Relaxed crystal structures

Al2CO (Pmc21), relaxed in HSE06:
{"group": "Pmc2_1", "cell": {"a": 3.277, "b": 5.349, "c": 5.039}, "sites": [["Al", "2a", 0, 0.3444, 0.0011], ["Al", "2b", 0.5, 0.8318, 0], ["C", "2a", 0, 0.3108, 0.383], ["O", "2b", 0.5, 0.8302, 0.3809]]}

Cu2ScAlO4 (C2/m), relaxed in HSE06:
{"group": "C2/m", "cell": {"a": 11.439, "b": 3.041, "c": 5.296, "beta": 98.55}, "sites": [["Al", "2a", 0, 0, 0], ["Sc", "2d", 0, 0.5, 0.5], ["Cu", "4i", 0.7496, 0, 0.2291], ["O", "4i", 0.5867, 0, 0.1744], ["O", "4i", 0.0871, 0, 0.7203]]}

Al4CON2 (Pm), relaxed in HSE06:
{"group": "Pm", "cell": {"a": 5.44, "b": 3.184, "c": 4.96, "beta": 90}, "sites": [["Al", "1b", 0.163, 0.5, 0.49], ["Al", "1a", 0.3409, 0, 0.0086], ["Al", "1a", 0.6652, 0, 0.5011], ["Al", "1b", 0.8248, 0.5, 0.0172], ["O", "1b", 0.1594, 0.5, 0.8889], ["C", "1a", 0.3267, 0, 0.3925], ["N", "1a", 0.6752, 0, 0.8902], ["N", "1b", 0.8311, 0.5, 0.3925]]}

Al4CON2 (I-4), relaxed in HSE06:
{"group": "I-4", "cell": {"a": 4.445, "c": 8.725}, "sites": [["N", "2a", 0, 0, 0], ["C", "2b", 0, 0, 0.5], ["N", "2c", 0, 0.5, 0.25], ["O", "2d", 0, 0.5, 0.75], ["Al", "8g", 0.2419, 0.2558, 0.1213]]}

Al2CO (R-3m), relaxed in HSE06:
{"group": "R-3m", "cell": {"a": 3.164, "c": 15.961}, "sites": [["O", "3a", 0, 0, 0], ["C", "3b", 0, 0, 0.5], ["Al", "6c", 0, 0, 0.1045]]}

ScAlCS (P63mc), relaxed in r2SCAN:
{"group": "P6_3mc", "cell": {"a": 3.391, "c": 11.99}, "sites": [["Sc", "2b", "1/3", "2/3", 0], ["S", "2a", 0, 0, 0.1339], ["Al", "2a", 0, 0, 0.322], ["C", "2b", "1/3", "2/3", 0.3883]]}

Cu2GaAlO4 (C2/m), relaxed in HSE06:
{"group": "C2/m", "cell": {"a": 11.479, "b": 2.916, "c": 5.064, "beta": 98.44}, "sites": [["Al", "2a", 0, 0, 0], ["Ga", "2d", 0, 0.5, 0.5], ["Cu", "4i", 0.7494, 0, 0.2436], ["O", "4i", 0.5859, 0, 0.1861], ["O", "4i", 0.0869, 0, 0.7053]]}

Cu2ScAlO4 (C2/m), relaxed in r2SCAN:
{"group": "C2/m", "cell": {"a": 11.431, "b": 3.027, "c": 5.292, "beta": 98.59}, "sites": [["Al", "2a", 0, 0, 0], ["Sc", "2d", 0, 0.5, 0.5], ["Cu", "4i", 0.7496, 0, 0.225], ["O", "4i", 0.587, 0, 0.1737], ["O", "4i", 0.0876, 0, 0.722]]}
